Relaxed structures from a DFT study of interstitial H near the interface of HfO2/SiO2 on Si(001)

They can include metastable forms and reference structures, such as a clean host or a free molecule. Learned potentials proposed many of the starting structures, and made any amorphous part.

A periodic cell (H9Hf66O260Si244, charge +1), relaxed in HSE06:
579
Lattice="10.8885 10.8885 0 -10.8885 10.8885 0 1.0762 -0.3654 37.9438" pbc="T T T"
O -2.573 8.119 0.215
O -8.039 13.619 0.162
O 2.85 13.62 0.163
O -2.573 19.007 0.216
Si -1.428 9.269 0.258
Si -6.86 14.741 0.284
Si 4.028 14.741 0.285
Si -1.428 20.156 0.259
Si 1.591 1.731 0.417
Si 2.003 7.056 0.367
Si -6.79 9.394 0.417
Si 4.101 9.395 0.421
Si 1.591 12.62 0.417
Si 2.001 17.943 0.367
Si -3.69 6.977 0.491
Si -3.69 17.864 0.493
Si -1.715 3.577 0.614
Si -3.385 12.688 0.572
Si 7.503 12.688 0.574
Si -1.715 14.467 0.613
Si 0.24 8.151 1.538
Si 0.24 19.038 1.539
Si -8.065 10.946 1.615
Si 2.823 10.947 1.617
Si 3.022 5.465 1.71
Si -5.261 8.198 1.736
Si 5.629 8.197 1.74
Si -2.41 10.909 1.706
Si 8.479 10.907 1.709
Si -5.22 13.672 1.655
Si 5.668 13.673 1.656
Si 3.022 16.353 1.711
Si -2.584 5.39 1.796
Si 0.095 13.654 1.849
Si -2.584 16.277 1.796
Si 0.096 2.766 1.85
Si -1.108 6.8 2.985
Si -9.368 9.538 2.988
Si 1.52 9.538 2.989
Si -3.863 9.578 3.031
Si 7.027 9.576 3.036
Si -6.623 12.271 2.968
Si 4.264 12.272 2.971
Si -1.107 17.687 2.986
Si 1.553 4.164 3.057
Si -6.554 6.808 3.115
Si 4.334 6.806 3.117
Si -3.972 15.001 3.15
Si 1.552 15.053 3.056
Si -1.112 1.297 3.184
Si -3.972 4.114 3.15
Si -1.113 12.185 3.182
Si -2.548 2.714 4.423
Si 0.205 5.494 4.425
Si -7.985 8.196 4.372
Si -2.493 8.173 4.351
Si 2.902 8.195 4.372
Si -5.267 10.92 4.369
Si 5.622 10.92 4.37
Si -7.968 13.633 4.362
Si -2.549 13.6 4.424
Si 2.918 13.634 4.364
Si 0.205 16.381 4.427
Si -2.491 19.057 4.356
Si -5.255 5.476 4.523
Si 5.633 5.472 4.524
Si -10.638 10.84 4.483
Si 0.247 10.84 4.482
Si -6.612 9.551 5.743
Si 4.274 9.55 5.742
Si 1.599 1.378 5.769
Si -1.166 4.1 5.755
Si 4.241 4.085 5.787
Si -3.843 6.85 5.783
Si 7.048 6.84 5.786
Si 1.557 6.851 5.763
Si -1.166 9.503 5.777
Si -3.918 12.256 5.763
Si 1.593 12.268 5.769
Si 6.97 12.26 5.762
Si -1.166 14.984 5.755
Si 4.239 14.979 5.785
Si 1.559 17.739 5.763
Si -1.161 20.39 5.777
Si 0.206 2.737 7.109
Si -2.506 5.465 7.136
Si 2.897 5.475 7.115
Si -5.239 8.201 7.12
Si 0.19 8.162 7.143
Si 5.648 8.195 7.114
Si -7.944 10.914 7.141
Si -2.54 10.89 7.095
Si 2.937 10.913 7.137
Si 8.354 10.894 7.09
Si -5.264 13.619 7.12
Si 0.2 13.623 7.115
Si 5.625 13.628 7.117
Si -2.508 16.34 7.144
Si 2.898 16.369 7.119
Si 0.198 19.053 7.145
Si -1.182 1.372 8.445
Si -3.906 4.107 8.46
Si 1.549 4.121 8.471
Si -6.607 6.821 8.469
Si -1.159 6.814 8.518
Si 4.282 6.814 8.465
Si -9.325 9.536 8.473
Si 1.549 9.539 8.469
Si -3.874 9.555 8.486
Si 7.013 9.556 8.471
Si -6.585 12.273 8.509
Si -1.189 12.256 8.453
Si 4.294 12.28 8.495
Si -3.9 14.97 8.473
Si 1.547 15.012 8.47
Si -1.153 17.697 8.511
Si -2.545 2.744 9.802
Si 2.94 2.791 9.818
Si 5.629 5.44 9.831
Si -5.253 5.461 9.838
Si -7.946 8.193 9.839
Si 2.922 8.18 9.819
Si 8.355 8.184 9.841
Si 0.148 10.872 9.804
Si 5.678 10.925 9.831
Si 11.054 10.883 9.795
Si -2.558 13.597 9.836
Si 2.938 13.682 9.816
Si 0.195 5.447 9.864
Si -2.537 8.183 9.859
Si -5.206 10.919 9.856
Si 0.197 16.338 9.868
Si 1.538 12.276 11.041
Si 1.551 1.385 11.055
Si 4.312 9.555 11.142
Si -1.217 4.093 11.177
Si -3.914 6.824 11.202
Si 1.565 6.828 11.196
Si 6.985 6.807 11.169
Si -6.542 9.538 11.184
Si -1.201 9.546 11.244
Si 9.698 9.546 11.216
Si 6.997 12.305 11.212
Si -1.213 14.972 11.172
Si 4.296 15.013 11.243
Si 1.573 17.719 11.196
Si 4.301 4.111 11.255
Si -3.877 12.255 11.277
Si 0.16 2.657 12.41
Si -7.928 10.982 12.381
Si 2.933 10.977 12.372
Si 0.157 13.542 12.416
Si 5.608 8.132 12.541
Si -2.58 16.337 12.545
Si -2.565 5.469 12.553
Si 2.936 5.515 12.582
Si -5.215 8.185 12.62
Si 0.195 8.176 12.555
Si 8.348 10.94 12.585
Si -5.234 13.625 12.648
Si 5.664 13.647 12.626
Si 2.954 16.422 12.591
Si 0.225 19.101 12.55
Si -2.574 10.853 12.683
Si 1.511 4.042 13.694
Si -9.215 9.618 13.737
Si 1.634 9.613 13.72
Si 1.526 14.931 13.677
Si -1.176 6.82 13.912
Si 6.782 9.692 13.852
Si -6.629 12.205 13.919
Si -1.117 12.213 13.911
Si 4.236 12.241 13.868
Si 9.781 12.22 13.919
Si -1.119 17.662 13.852
Si -6.641 6.925 14.038
Si 4.215 6.925 14.031
Si -3.892 15.013 14.02
Si 7.001 15.019 14.007
Si -3.893 9.482 14.14
Si 0.028 5.186 15.049
H 7.847 9.079 14.969
Si 2.602 2.521 15.058
Si 2.601 13.419 15.053
Si 0.054 16.045 15.053
Si 0.554 0.178 15.16
Si -2.181 2.973 15.172
Si -7.604 8.779 15.206
Si 3.238 8.786 15.195
Si -5.795 10.41 15.218
Si 5.011 10.454 15.197
Si 0.543 11.079 15.154
Si -2.176 13.852 15.178
Si -5.044 5.766 15.308
Si 5.833 5.785 15.285
Si -2.657 7.846 15.456
Si -2.48 18.523 15.546
O 1.536 1.404 15.598
O -1.067 4.089 15.641
O 1.552 12.288 15.579
O -1.073 14.988 15.646
O -3.839 6.769 15.749
O 7.018 6.866 15.678
H 0.816 5.809 16.133
H 0.811 16.7 16.139
O 3.041 3.34 16.387
O 3.052 14.207 16.394
O -2.711 13.079 16.51
O 8.168 13.079 16.497
O 0.314 10.259 16.554
H -5.52 10.839 16.618
H 5.465 10.854 16.557
O 0.316 21.115 16.552
O 5.155 5.453 16.721
O 2.486 8.67 16.67
O 5.125 16.276 16.715
O 2.503 19.547 16.673
O -1.984 8.095 16.938
O -1.914 18.871 17.009
Si 1.278 9.37 17.531
Si 1.314 20.265 17.534
Si 2.591 3.409 17.942
O 6.483 14.424 17.896
O -4.39 14.468 17.864
O -0.859 5.922 17.98
Si -3.022 13.613 18.008
Si 7.871 13.6 18.004
Si 2.609 14.244 17.951
O -0.764 16.781 18.04
O 1.075 4.012 18.066
Si 5.333 4.669 18.118
O 1.089 14.833 18.084
Si 5.327 15.525 18.123
Si -1.106 7.509 18.185
O 0.333 8.246 18.195
Si -1.009 18.354 18.279
O 0.391 19.146 18.252
O -1.654 3.477 18.469
O 2.693 12.757 18.547
O -1.65 14.359 18.483
O 3.84 4.235 18.596
Si -0.387 4.507 18.64
O -8.21 12.822 18.564
O 3.842 15.074 18.621
O -8.892 10.298 18.664
O 1.957 10.256 18.695
Si -0.351 15.34 18.682
O -3.452 12.417 18.975
O 7.479 12.378 18.956
O -4.939 5.564 19.29
O 5.96 5.578 19.297
Si 2.074 11.645 19.528
Si -8.806 11.677 19.518
O -1.871 7.758 19.617
O -1.823 18.615 19.666
O 0.574 1.278 19.883
O 0.579 12.174 19.897
O -4.218 10.088 19.973
O 6.687 10.068 19.975
O -0.178 4.743 20.209
O -0.147 15.575 20.249
Si -3.353 11.445 20.253
Si 7.549 11.43 20.253
O -1.753 11.17 20.416
O 9.145 11.15 20.44
Si -4.505 5.195 20.811
Si -4.499 16.087 20.818
O -7.94 11.5 20.858
O 2.943 11.48 20.868
Si -0.485 1.041 21.055
O -3.066 4.536 21.084
Si -0.494 11.929 21.056
O -3.058 15.432 21.087
Si -1.689 7.996 21.217
Hf -4.89 8.811 21.302
Hf 6.003 8.807 21.314
Si -1.677 18.879 21.267
O -5.609 15.064 21.439
O 5.274 15.065 21.441
O -4.508 6.671 21.499
O 6.386 6.671 21.512
O -0.524 8.951 21.599
O -3.8 12.099 21.648
O 7.085 12.094 21.637
O -0.525 19.852 21.635
O 3.253 5.775 21.67
O 3.243 16.662 21.674
Hf -1.175 4.474 21.829
O -0.849 2.424 21.892
O -6.734 8.24 21.865
O 4.156 8.24 21.868
O -0.86 13.304 21.906
Hf -1.179 15.349 21.857
O -3.031 8.57 22.034
O -1.574 6.583 22.06
O 1.562 7.718 22.147
O 7.86 8.564 22.058
O -1.559 17.466 22.102
O 2.856 3.164 22.17
Si 3.888 4.386 22.2
O 2.855 14.048 22.178
Si 3.884 15.274 22.202
O 1.561 18.613 22.155
O 0.174 0.296 22.334
O 0.149 11.171 22.335
Si 3.022 7.206 22.371
Si 3.02 18.095 22.372
O -5.471 10.272 22.581
O 5.415 10.272 22.582
Hf -7.745 11.945 22.778
Hf 3.142 11.938 22.786
O 0.39 4.817 23.148
Hf 0.7 9.244 23.126
Hf 0.712 20.144 23.145
O 0.389 15.701 23.162
Hf -3.309 6.65 23.326
O -8.281 9.978 23.28
O 2.596 9.97 23.282
Hf -3.312 17.535 23.348
Hf -4.306 11.747 23.536
Hf 6.585 11.748 23.532
O -5.994 12.839 23.577
O 4.898 12.838 23.577
O 1.592 1.838 23.725
O 1.585 12.718 23.721
O -4.416 5.026 23.827
O -4.419 15.909 23.832
O 3.84 4.618 23.852
O -2.032 4.879 23.941
O 3.84 15.506 23.855
Hf -0.446 1.56 23.951
O 3.352 7.23 24.043
O -5.006 7.625 24.042
O 5.88 7.624 24.05
Hf -0.45 12.439 23.96
O -2.481 12.885 24.013
O 8.411 12.888 24.002
O -2.034 15.761 23.96
O 3.355 18.12 24.044
Hf -6.441 9.212 24.135
Hf 4.442 9.212 24.136
Hf 1.844 3.847 24.181
Hf 1.845 14.728 24.187
Hf -0.464 6.046 24.732
O 0.575 7.84 24.658
O -0.247 10.62 24.737
O 10.646 10.629 24.735
Hf -0.462 16.936 24.739
O 0.578 18.732 24.667
O -2.159 7.452 24.783
O -2.158 18.343 24.794
O -4.666 10.168 24.901
O 6.221 10.17 24.898
Hf 5.04 5.931 24.998
Hf -3.393 14.507 25.028
Hf 7.501 14.511 25.018
Hf 5.044 16.822 24.992
O -7.174 11.234 25.073
O 3.713 11.233 25.064
O 0.116 3.079 25.26
O 0.119 13.96 25.265
O 1.375 5.498 25.457
O -4.316 12.579 25.535
O 6.58 12.579 25.529
O 1.378 16.385 25.461
Hf -6.354 13.09 25.715
Hf 4.541 13.091 25.712
O 2.713 3.023 25.896
O 2.717 13.904 25.897
O -5.308 14.91 25.937
O 5.586 14.91 25.931
Hf 2.155 7.33 26.014
O -7.179 8.788 26.03
O 3.708 8.788 26.03
Hf 2.159 18.217 26.018
O -4.191 6.283 26.331
O 6.699 6.28 26.332
O 3.752 6.041 26.512
O -2.28 9.778 26.523
O 8.613 9.78 26.524
O 3.757 16.927 26.511
O -1.102 6.008 26.607
O -1.099 16.896 26.613
Hf -2.587 7.592 26.785
Hf 8.303 7.593 26.794
Hf -0.361 10.438 26.794
Hf 10.53 10.444 26.794
Hf -4.061 10.655 26.764
Hf 6.83 10.656 26.76
O 1.46 0.787 26.861
O -2.903 3.767 26.913
O 1.281 9.132 26.874
Hf -7.869 10.483 26.919
Hf 3.02 10.484 26.915
O 1.457 11.672 26.861
O -2.905 14.654 26.92
O 1.282 20.022 26.877
O -0.958 1.471 27.047
O -0.96 12.354 27.049
Hf 0.936 2.724 27.165
Hf 0.936 13.608 27.169
O 4.693 11.797 27.348
O -6.199 11.801 27.354
O -4.383 8.835 27.568
O 6.51 8.835 27.567
Hf -4.377 4.931 27.9
Hf -4.378 15.82 27.906
O -0.912 7.945 28.02
O -0.914 18.832 28.028
O 1.94 6.911 28.068
O 1.945 17.801 28.07
O -0.503 3.926 28.205
O -3.629 12.039 28.189
O 7.261 12.04 28.186
O -0.503 14.812 28.209
O 2.241 3.796 28.324
O 2.242 14.683 28.324
Hf -2.017 13.396 28.388
Hf 8.872 13.399 28.385
Hf 3.378 5.479 28.498
O -2.863 6.187 28.547
O -5.981 14.583 28.476
O 4.91 14.579 28.468
Hf 3.38 16.366 28.497
O -2.863 17.075 28.552
Hf -0.931 5.87 28.749
O 5.216 6.412 28.849
Hf -0.931 16.755 28.754
O -5.67 6.408 28.85
O -8.116 9.728 28.879
O 2.774 9.728 28.875
O -0.266 10.337 28.872
O 10.623 10.339 28.87
Hf 0.833 8.521 28.978
Hf 0.833 19.41 28.98
Hf -5.295 12.781 29.209
Hf 5.594 12.78 29.206
O 0.919 1.88 29.363
Hf -5.12 8.346 29.397
Hf 5.768 8.349 29.396
O 0.921 12.766 29.362
O -3.591 14.365 29.416
O 7.297 14.366 29.413
O -5.486 10.498 29.654
O 5.402 10.498 29.652
O -7.161 12.409 29.905
O 3.728 12.409 29.901
O 0.176 6.948 30.113
O 0.18 17.833 30.115
Hf 2.353 2.982 30.208
Hf 2.354 13.87 30.208
O -1.622 12.768 30.274
O 9.265 12.768 30.272
O 2.891 5.118 30.38
O -3.511 8.227 30.382
O 7.376 8.229 30.383
O 2.894 16.003 30.379
Hf -7.281 10.38 30.529
Hf 3.606 10.379 30.527
Hf 0.003 11.383 30.587
Hf 10.89 11.384 30.586
O -1.345 4.655 30.765
O -1.346 15.543 30.766
O -6.473 8.496 30.903
O 4.415 8.498 30.902
O 0.908 9.369 30.884
O 0.902 20.256 30.885
O 5.855 13.389 31.248
O -5.034 13.387 31.251
Hf -2.961 14.138 31.406
Hf 7.927 14.139 31.403
O 1.94 0.857 31.609
O 1.942 11.747 31.608
O 1.065 3.696 31.672
O 1.065 14.585 31.671
Si -3.172 8.417 31.947
Si 7.716 8.418 31.947
Si -0.303 4.504 31.978
Si -0.303 15.393 31.979
O 3.513 3.4 32.063
O -3.816 4.929 32.095
Hf 0.275 7.873 32.141
O 3.513 14.286 32.064
O -3.816 15.817 32.097
Hf 0.274 18.76 32.142
O -1.713 7.855 32.199
O -1.714 18.743 32.199
O 2.403 7.224 32.262
O -3.419 9.96 32.332
O 7.469 9.961 32.332
O -1.007 10.992 32.282
O 9.881 10.995 32.281
O 2.403 18.111 32.262
Hf 2.52 5.199 32.462
Si -6.061 13.492 32.516
Si 4.829 13.492 32.515
Hf 2.521 16.086 32.462
O 0.357 5.823 32.618
O -3.067 12.605 32.641
O 7.82 12.606 32.64
O 0.357 16.71 32.62
O -7.679 9.85 32.704
O 3.21 9.85 32.703
O -4.375 7.597 32.764
O 6.512 7.598 32.764
Si -2.473 11.145 32.933
Si 8.414 11.147 32.933
O -6.645 12.016 32.885
O 4.247 12.016 32.884
O 4.734 5.964 32.954
Hf -6.828 7.965 32.965
Hf 4.061 7.966 32.964
Si -8.152 11.37 32.998
Si 2.739 11.371 32.997
O 4.735 16.852 32.954
O -1.107 3.601 33.094
Si -4.506 5.949 33.102
Si 6.382 5.95 33.103
O -1.106 14.489 33.094
O 0.297 8.718 33.935
O -5.463 14.199 33.856
O 5.427 14.199 33.856
O 0.296 19.606 33.936
O 1.916 0.788 34.317
O 1.918 11.677 34.316
O 2.441 5.221 34.423
O 2.441 16.108 34.423
O -3.7 5.847 34.516
O -3.701 16.737 34.517
O -2.621 10.964 34.556
O 8.267 10.966 34.556
Si -0.9 3.443 34.75
O 3.42 7.635 34.822
Si -0.9 14.331 34.75
O 3.42 18.522 34.822
O 0.622 2.887 35.103
O 0.622 13.775 35.103
O 3.484 2.526 35.346
O -1.259 4.911 35.307
O -1.627 7.462 35.257
O -2.09 13.398 35.274
O 3.485 13.415 35.346
O 8.798 13.399 35.274
O -1.261 15.799 35.307
O -1.628 18.35 35.258
Si 2.447 6.473 35.44
Si -0.135 8.14 35.366
Si -5.781 13.678 35.38
Si 5.108 13.678 35.381
Si 2.447 17.359 35.439
Si -0.135 19.028 35.367
Si 1.953 1.951 35.454
Si -2.406 6.062 35.483
O -4.686 12.462 35.523
O 6.203 12.463 35.524
Si 1.954 12.84 35.453
Si -2.407 16.951 35.484
Si -3.075 12.137 35.565
Si 7.814 12.138 35.566
O 0.943 6.997 35.738
O 0.942 17.884 35.737
O -0.092 9.22 36.611
O -5.459 14.679 36.629
O 5.429 14.68 36.629
O -0.091 20.107 36.612
O 1.866 1.254 36.914
O 2.87 5.907 36.906
O 1.867 12.142 36.914
O 2.869 16.793 36.906
O -3.033 6.005 36.98
O -3.034 16.893 36.981
O -2.747 11.684 37.071
O 8.143 11.684 37.072
H -0.157 3.638 37.231
H -5.07 9.603 37.151
H 5.823 9.604 37.156
H -0.156 14.529 37.23
O -6.802 7.901 37.897
O 4.09 7.901 37.899
